Relaxed structures from a DFT study of Al at the Σ9 (221)[1-10] symmetric tilt grain boundary in fcc Ir

They can include metastable forms and reference structures, such as a clean host or a free molecule. Learned potentials proposed many of the starting structures, and made any amorphous part.

A bicrystal and its third vector (AlIr151), relaxed in r2SCAN:
152
Lattice="5.4376 8.1564 0.0035 -5.4376 8.1564 0.0035 0 0.0106 24.9529" pbc="T T T"
Ir -3.397 6.171 0.544
Ir -0.681 6.171 0.544
Ir 2.04 6.17 0.545
Ir -0.681 14.327 0.545
Ir -4.759 8.352 1.17
Ir -2.039 8.355 1.182
Ir 0.681 8.352 1.166
Ir 3.399 8.353 1.167
Ir -0.679 2.53 1.715
Ir -3.397 10.689 1.72
Ir -0.681 10.689 1.717
Ir 2.038 10.687 1.719
Ir -2.039 4.751 2.399
Ir 0.68 4.751 2.398
Ir -2.039 12.909 2.404
Ir 0.68 12.907 2.398
Ir -3.408 7.01 3.059
Ir -0.67 7.01 3.059
Ir 2.039 7.017 3.054
Ir -0.68 15.174 3.054
Ir 0.68 1.14 3.674
Ir -2.039 9.296 3.672
Ir 0.679 9.297 3.674
Ir 3.398 9.293 3.673
Ir -0.678 3.394 4.304
Ir 2.04 3.396 4.306
Ir -0.681 11.553 4.306
Ir 2.038 11.551 4.308
Ir -2.039 5.664 4.973
Ir 0.674 5.664 4.964
Ir 3.398 5.654 4.971
Ir 0.686 13.821 4.964
Ir 2.036 7.949 5.604
Ir 4.761 7.949 5.601
Ir -3.394 7.953 5.599
Ir -0.684 7.953 5.599
Ir 0.69 2.041 6.244
Ir -2.039 10.208 6.242
Ir 0.669 10.197 6.244
Ir 3.398 10.192 6.24
Ir -0.677 4.28 6.871
Ir 2.038 4.285 6.883
Ir -0.678 12.441 6.883
Ir 2.037 12.437 6.874
Ir -2.039 6.574 7.5
Ir 0.685 6.556 7.495
Ir 3.398 6.561 7.497
Ir 0.674 14.712 7.495
Ir 2.033 8.833 8.171
Ir 4.764 8.833 8.171
Ir -3.389 8.855 8.173
Ir -0.69 8.855 8.169
Ir 0.673 2.932 8.804
Ir 0.687 11.089 8.804
Ir 3.399 11.093 8.803
Al -2.039 11.07 8.875
Ir -3.405 5.218 9.411
Ir -0.674 5.218 9.411
Ir 2.04 5.206 9.411
Ir -0.681 13.363 9.411
Ir -4.756 7.483 10.065
Ir -2.039 7.487 10.064
Ir 0.677 7.483 10.068
Ir 3.398 7.477 10.061
Ir -0.682 1.536 10.765
Ir -3.397 9.68 10.768
Ir -0.681 9.68 10.765
Ir 2.041 9.693 10.768
Ir -2.039 3.883 11.29
Ir 0.69 3.883 11.299
Ir -2.039 12.035 11.305
Ir 0.669 12.039 11.299
Ir -3.401 6.063 11.923
Ir -0.677 6.063 11.923
Ir 2.044 6.067 11.927
Ir -0.685 14.224 11.927
Ir 0.679 2.012 13.028
Ir -2.039 10.157 13.015
Ir 0.68 10.169 13.028
Ir 3.399 10.165 13.026
Ir -3.399 7.976 13.631
Ir -0.679 7.976 13.631
Ir 2.038 7.981 13.633
Ir 4.759 7.981 13.63
Ir -2.039 5.646 14.19
Ir 0.681 5.645 14.195
Ir 3.399 5.653 14.198
Ir 0.679 13.801 14.195
Ir -0.678 3.425 14.876
Ir 2.04 3.426 14.88
Ir -0.681 11.582 14.879
Ir 2.037 11.582 14.879
Ir 0.681 1.158 15.53
Ir -2.039 9.315 15.524
Ir 0.679 9.314 15.53
Ir 3.399 9.314 15.529
Ir -3.398 7.039 16.144
Ir -0.681 7.039 16.144
Ir 2.038 7.04 16.148
Ir -0.679 15.197 16.148
Ir -2.039 4.781 16.777
Ir 0.679 4.784 16.783
Ir -2.039 12.94 16.783
Ir 0.68 12.94 16.783
Ir -0.68 2.513 17.443
Ir -0.68 10.67 17.448
Ir 2.039 10.67 17.447
Ir -3.399 10.67 17.451
Ir -4.757 8.382 18.081
Ir -2.039 8.382 18.076
Ir 0.679 8.382 18.078
Ir 3.399 8.382 18.078
Ir -3.399 6.137 18.709
Ir -0.679 6.137 18.709
Ir 2.039 6.138 18.713
Ir -0.679 14.295 18.713
Ir -2.039 3.894 19.344
Ir 0.68 3.894 19.348
Ir -2.039 12.05 19.348
Ir 0.68 12.051 19.348
Ir -0.68 1.605 19.974
Ir -3.398 9.762 19.981
Ir -0.68 9.762 19.978
Ir 2.039 9.762 19.977
Ir -4.758 7.494 20.642
Ir -2.039 7.495 20.639
Ir 0.68 7.494 20.645
Ir 3.399 7.494 20.641
Ir -3.399 5.238 21.275
Ir -0.679 5.238 21.275
Ir 2.039 5.237 21.278
Ir -0.68 13.394 21.278
Ir 0.679 2.96 21.894
Ir -2.039 11.117 21.895
Ir 0.68 11.117 21.894
Ir 3.399 11.117 21.894
Ir -0.681 8.852 22.548
Ir 2.04 8.852 22.547
Ir 4.758 8.852 22.547
Ir -3.397 8.852 22.551
Ir -2.039 6.63 23.229
Ir 0.679 6.631 23.233
Ir 3.398 6.631 23.228
Ir 0.68 14.788 23.233
Ir -0.679 4.296 23.781
Ir 2.038 4.294 23.786
Ir -0.679 12.451 23.786
Ir 2.039 12.453 23.785
Ir 0.679 2.111 24.403
Ir -2.039 10.269 24.405
Ir 0.681 10.268 24.403
Ir 3.399 10.271 24.405

A bicrystal and its third vector (Ir152), relaxed in r2SCAN:
152
Lattice="5.4376 8.1564 0 -5.4376 8.1564 0 0 0 24.9584" pbc="T T T"
Ir -3.399 6.17 0.547
Ir -0.68 6.17 0.547
Ir 2.039 6.17 0.547
Ir -0.68 14.326 0.547
Ir -4.758 8.353 1.168
Ir -2.039 8.353 1.168
Ir 0.68 8.353 1.168
Ir 3.399 8.353 1.168
Ir -0.68 2.532 1.72
Ir -3.399 10.689 1.72
Ir -0.68 10.689 1.72
Ir 2.039 10.689 1.72
Ir -2.039 4.753 2.406
Ir 0.68 4.753 2.406
Ir -2.039 12.91 2.406
Ir 0.68 12.91 2.406
Ir -3.399 7.018 3.058
Ir -0.68 7.018 3.058
Ir 2.039 7.018 3.058
Ir -0.68 15.174 3.058
Ir 0.68 1.139 3.674
Ir -2.039 9.296 3.674
Ir 0.68 9.296 3.674
Ir 3.399 9.296 3.674
Ir -0.68 3.395 4.308
Ir 2.039 3.395 4.308
Ir -0.68 11.552 4.308
Ir 2.039 11.552 4.308
Ir -2.039 5.663 4.975
Ir 0.68 5.663 4.975
Ir 3.399 5.663 4.975
Ir 0.68 13.82 4.975
Ir -3.399 7.952 5.604
Ir -0.68 7.952 5.604
Ir 2.039 7.952 5.604
Ir 4.758 7.952 5.604
Ir 0.68 2.039 6.24
Ir -2.039 10.196 6.24
Ir 0.68 10.196 6.24
Ir 3.399 10.196 6.24
Ir -0.68 4.283 6.875
Ir 2.039 4.283 6.875
Ir -0.68 12.439 6.875
Ir 2.039 12.439 6.875
Ir -2.039 6.572 7.504
Ir 0.68 6.572 7.504
Ir 3.399 6.572 7.504
Ir 0.68 14.728 7.504
Ir -3.399 8.839 8.171
Ir -0.68 8.839 8.171
Ir 2.039 8.839 8.171
Ir 4.758 8.839 8.171
Ir 0.68 2.939 8.805
Ir -2.039 11.095 8.805
Ir 0.68 11.095 8.805
Ir 3.399 11.095 8.805
Ir -3.399 5.217 9.421
Ir -0.68 5.217 9.421
Ir 2.039 5.217 9.421
Ir -0.68 13.373 9.421
Ir -4.758 7.481 10.073
Ir -2.039 7.481 10.073
Ir 0.68 7.481 10.073
Ir 3.399 7.481 10.073
Ir -0.68 1.546 10.759
Ir -3.399 9.703 10.759
Ir -0.68 9.703 10.759
Ir 2.039 9.703 10.759
Ir -2.039 3.882 11.311
Ir 0.68 3.882 11.311
Ir -2.039 12.038 11.311
Ir 0.68 12.038 11.311
Ir -3.399 6.065 11.932
Ir -0.68 6.065 11.932
Ir 2.039 6.065 11.932
Ir -0.68 14.221 11.932
Ir 0.68 1.987 13.027
Ir -2.039 10.143 13.027
Ir 0.68 10.143 13.027
Ir 3.399 10.143 13.027
Ir -3.399 7.96 13.647
Ir -0.68 7.96 13.647
Ir 2.039 7.96 13.647
Ir 4.758 7.96 13.647
Ir -2.039 5.624 14.199
Ir 0.68 5.624 14.199
Ir 3.399 5.624 14.199
Ir 0.68 13.781 14.199
Ir -0.68 3.403 14.885
Ir 2.039 3.403 14.885
Ir -0.68 11.56 14.885
Ir 2.039 11.56 14.885
Ir 0.68 1.139 15.537
Ir -2.039 9.295 15.537
Ir 0.68 9.295 15.537
Ir 3.399 9.295 15.537
Ir -3.399 7.017 16.153
Ir -0.68 7.017 16.153
Ir 2.039 7.017 16.153
Ir -0.68 15.174 16.153
Ir -2.039 4.761 16.787
Ir 0.68 4.761 16.787
Ir -2.039 12.918 16.787
Ir 0.68 12.918 16.787
Ir -0.68 2.493 17.454
Ir -3.399 10.65 17.454
Ir -0.68 10.65 17.454
Ir 2.039 10.65 17.454
Ir -4.758 8.361 18.083
Ir -2.039 8.361 18.083
Ir 0.68 8.361 18.083
Ir 3.399 8.361 18.083
Ir -3.399 6.117 18.719
Ir -0.68 6.117 18.719
Ir 2.039 6.117 18.719
Ir -0.68 14.274 18.719
Ir -2.039 3.874 19.354
Ir 0.68 3.874 19.354
Ir -2.039 12.03 19.354
Ir 0.68 12.03 19.354
Ir -0.68 1.585 19.983
Ir -3.399 9.741 19.983
Ir -0.68 9.741 19.983
Ir 2.039 9.741 19.983
Ir -4.758 7.473 20.65
Ir -2.039 7.473 20.65
Ir 0.68 7.473 20.65
Ir 3.399 7.473 20.65
Ir -3.399 5.217 21.284
Ir -0.68 5.217 21.284
Ir 2.039 5.217 21.284
Ir -0.68 13.374 21.284
Ir 0.68 2.94 21.901
Ir -2.039 11.096 21.901
Ir 0.68 11.096 21.901
Ir 3.399 11.096 21.901
Ir -3.399 8.831 22.552
Ir -0.68 8.831 22.552
Ir 2.039 8.831 22.552
Ir 4.758 8.831 22.552
Ir -2.039 6.61 23.239
Ir 0.68 6.61 23.239
Ir 3.399 6.61 23.239
Ir 0.68 14.767 23.239
Ir -0.68 4.275 23.79
Ir 2.039 4.275 23.79
Ir -0.68 12.431 23.79
Ir 2.039 12.431 23.79
Ir 0.68 2.092 24.411
Ir -2.039 10.248 24.411
Ir 0.68 10.248 24.411
Ir 3.399 10.248 24.411

A bicrystal and its third vector (AlIr75), relaxed in r2SCAN:
76
Lattice="5.4376 0 0 2.7188 8.1564 0.0077 0 0.0235 24.9446" pbc="T T T"
Ir 4.755 6.18 0.547
Ir 7.482 6.18 0.547
Ir 0.681 0.213 1.196
Ir 3.399 0.197 1.166
Ir 2.041 2.539 1.722
Ir 4.758 2.539 1.722
Ir 3.399 4.762 2.397
Ir 6.118 4.76 2.407
Ir 4.754 7.019 3.062
Ir 7.482 7.019 3.062
Ir 0.681 1.145 3.684
Ir 3.399 1.15 3.681
Ir 2.043 3.402 4.31
Ir 4.756 3.403 4.31
Ir 3.399 5.678 4.964
Ir 6.118 5.653 4.974
Ir 4.762 7.952 5.607
Ir 7.474 7.952 5.607
Ir 0.68 2.045 6.248
Ir 3.399 2.051 6.255
Ir 2.037 4.287 6.889
Ir 4.761 4.287 6.889
Ir 6.118 6.537 7.494
Ir 3.399 6.569 7.497
Ir 2.037 0.686 8.172
Ir 4.761 0.686 8.172
Ir 3.399 2.931 8.811
Al 6.118 2.909 8.859
Ir 2.047 5.215 9.408
Ir 4.751 5.214 9.408
Ir 3.4 7.495 10.073
Ir 6.118 7.478 10.058
Ir 2.035 1.52 10.77
Ir 4.765 1.52 10.769
Ir 3.4 3.889 11.287
Ir 6.118 3.881 11.282
Ir 2.039 6.066 11.926
Ir 4.76 6.066 11.926
Ir 0.681 2.019 13.013
Ir 3.4 2.034 13.023
Ir 4.761 7.995 13.623
Ir 7.477 7.995 13.623
Ir 3.4 5.666 14.195
Ir 6.119 5.671 14.202
Ir 2.041 3.445 14.876
Ir 4.759 3.445 14.875
Ir 0.681 1.176 15.518
Ir 3.4 1.177 15.522
Ir 4.759 7.061 16.145
Ir 7.479 7.06 16.145
Ir 3.4 4.806 16.776
Ir 6.119 4.801 16.775
Ir 2.041 2.534 17.442
Ir 4.759 2.534 17.442
Ir 0.681 0.249 18.07
Ir 3.4 0.249 18.074
Ir 4.759 6.161 18.708
Ir 7.479 6.161 18.708
Ir 3.4 3.917 19.343
Ir 6.119 3.917 19.343
Ir 2.041 1.631 19.972
Ir 4.76 1.631 19.972
Ir 3.4 7.521 20.642
Ir 6.119 7.521 20.641
Ir 2.04 5.265 21.271
Ir 4.76 5.265 21.271
Ir 3.4 2.989 21.892
Ir 6.119 2.989 21.891
Ir 2.041 0.726 22.542
Ir 4.759 0.726 22.542
Ir 3.4 6.655 23.219
Ir 6.119 6.657 23.226
Ir 2.04 4.325 23.782
Ir 4.76 4.325 23.782
Ir 3.4 2.144 24.401
Ir 6.119 2.14 24.402

A bicrystal and its third vector (Ir76), relaxed in r2SCAN:
76
Lattice="5.4376 0 0 2.7188 8.1564 0 0 0 24.9614" pbc="T T T"
Ir 4.758 6.174 0.546
Ir 7.477 6.174 0.546
Ir 0.68 0.201 1.168
Ir 3.399 0.201 1.168
Ir 2.039 2.535 1.723
Ir 4.758 2.535 1.723
Ir 3.399 4.759 2.407
Ir 6.117 4.759 2.407
Ir 4.758 7.021 3.057
Ir 7.477 7.021 3.057
Ir 0.68 1.143 3.677
Ir 3.399 1.143 3.677
Ir 2.039 3.398 4.307
Ir 4.758 3.398 4.307
Ir 3.399 5.665 4.977
Ir 6.117 5.665 4.977
Ir 4.758 7.952 5.604
Ir 7.477 7.952 5.604
Ir 0.68 2.039 6.24
Ir 3.399 2.039 6.24
Ir 2.039 4.283 6.877
Ir 4.758 4.283 6.877
Ir 3.399 6.57 7.504
Ir 6.117 6.57 7.504
Ir 2.039 0.68 8.174
Ir 4.758 0.68 8.174
Ir 3.399 2.935 8.804
Ir 6.117 2.935 8.804
Ir 2.039 5.213 9.423
Ir 4.758 5.213 9.423
Ir 3.399 7.476 10.074
Ir 6.117 7.476 10.074
Ir 2.039 1.544 10.758
Ir 4.758 1.544 10.758
Ir 3.399 3.878 11.312
Ir 6.117 3.878 11.312
Ir 2.039 6.06 11.935
Ir 4.758 6.06 11.935
Ir 0.68 1.982 13.026
Ir 3.399 1.982 13.026
Ir 4.758 7.956 13.649
Ir 7.477 7.956 13.649
Ir 3.399 5.622 14.204
Ir 6.117 5.622 14.204
Ir 2.039 3.398 14.888
Ir 4.758 3.398 14.888
Ir 0.68 1.135 15.538
Ir 3.399 1.135 15.538
Ir 4.758 7.014 16.158
Ir 7.477 7.014 16.158
Ir 3.399 4.759 16.788
Ir 6.117 4.759 16.788
Ir 2.039 2.492 17.457
Ir 4.758 2.492 17.457
Ir 0.68 0.205 18.085
Ir 3.399 0.205 18.085
Ir 2.039 6.117 18.721
Ir 4.758 6.117 18.721
Ir 3.399 3.873 19.357
Ir 6.117 3.873 19.357
Ir 2.039 1.587 19.985
Ir 4.758 1.587 19.985
Ir 3.399 7.476 20.654
Ir 6.117 7.476 20.654
Ir 2.039 5.221 21.284
Ir 4.758 5.221 21.284
Ir 3.399 2.943 21.904
Ir 6.117 2.943 21.904
Ir 2.039 0.68 22.554
Ir 4.758 0.68 22.554
Ir 3.399 6.613 23.238
Ir 6.117 6.613 23.238
Ir 2.039 4.279 23.793
Ir 4.758 4.279 23.793
Ir 3.399 2.096 24.416
Ir 6.117 2.096 24.416

A bicrystal and its third vector (Ir38), relaxed in r2SCAN:
{"group": "Pnnm", "cell": {"a": 8.156, "b": 24.961, "c": 2.719}, "sites": [["Ir", "2a", 0, 0, 0], ["Ir", "4g", 0.0069, 0.7281, 0], ["Ir", "4g", 0.0555, 0.4494, 0.5], ["Ir", "4g", 0.0607, 0.819, 0.5], ["Ir", "4g", 0.1099, 0.1027, 0], ["Ir", "4g", 0.1108, 0.6275, 0], ["Ir", "4g", 0.1666, 0.9225, 0.5], ["Ir", "4g", 0.1666, 0.3464, 0.5], ["Ir", "4g", 0.2249, 0.5255, 0], ["Ir", "4g", 0.2254, 0.2032, 0]]}
